Computed properties of ScAl4As3Se3 (Pmm2)

ScAl4As3Se3 was derived from Al5As3Se3 (Pmm2; itself a constructed crystal) by replacing 20% of the Al by Sc in an ordered pattern.

Method
r2SCAN: meta-GGA DFT (VASP), gave the structure
HSE06: hybrid DFT (VASP), at the r2SCAN geometry
PBEsol: plane-wave DFT (VASP), relaxed for itself
PET-OMat-S: machine-learned potential, relaxed for itself

Computing times, on virtual CPUs of a shared AMD EPYC server
Method | k-points | One run
r2SCAN (VASP) | 6×2×4 | 4.8 min on 1 CPU
PBEsol (VASP) | 6×2×4 | 2.4 min on 1 CPU
rMS-RPBEl (VASP) | 6×2×4 | 4 min on 1 CPU
HSE06 (VASP) | 4×1×3 | 6.3 min on 2 CPUs
RS-DDH (VASP) | 4×1×3 | 5.8 min on 2 CPUs
PET-OMat-S | n/a | under 1 s on 1 CPU
One run is the wall time to compute the 11-atom cell from scratch, at fixed geometry with those k-points, plus any analysis of its bands, orbitals and charges, which differs between methods. One run of RS-DDH (VASP) leaves out the run for its permittivity.

Structure
The crystal is orthorhombic (Pmm2). Its primitive cell in extended XYZ format, in Å:
11
Lattice="3.975 0 0 0 12.1144 0 0 0 5.7942" pbc="T T T"
Sc 0 0 5.793
Al 0 4.172 0.046
Al 0 7.942 0.046
Al 1.987 2.126 2.933
Al 1.987 9.988 2.933
As 1.987 0 1.679
As 0 2.217 4.351
As 0 9.897 4.351
Se 0 6.057 4.492
Se 1.987 4.096 1.513
Se 1.987 8.018 1.513

Sc has 4 As at 2.60 to 2.65 Å.

Stability
At 0 K, PBEsol finds no imaginary vibration at the zone centre. Its r2SCAN energy of mixing from Al5As3Se3 and Sc5As3Se3 in the Pmm2 structure is +57 meV/atom.

Properties
Property | r2SCAN | HSE06 | PBEsol | PET-OMat-S
Band gap (eV) | 1.17 | 1.69 | 0.78 | n/a
Formation energy (eV/atom) | −0.849 | n/a | −0.630 | −0.681
Volume per atom (Å³) | 25.37 | n/a | 25.04 | 26.12
Bulk modulus (GPa) | 47 | n/a | 42 | 39
Harmonic-mean hole mass (m_e) | n/a | n/a | 0.84 | n/a
Shear modulus (GPa) | 20 | n/a | 15 | 16

In r2SCAN the gap is direct; the valence edge is mainly Se p.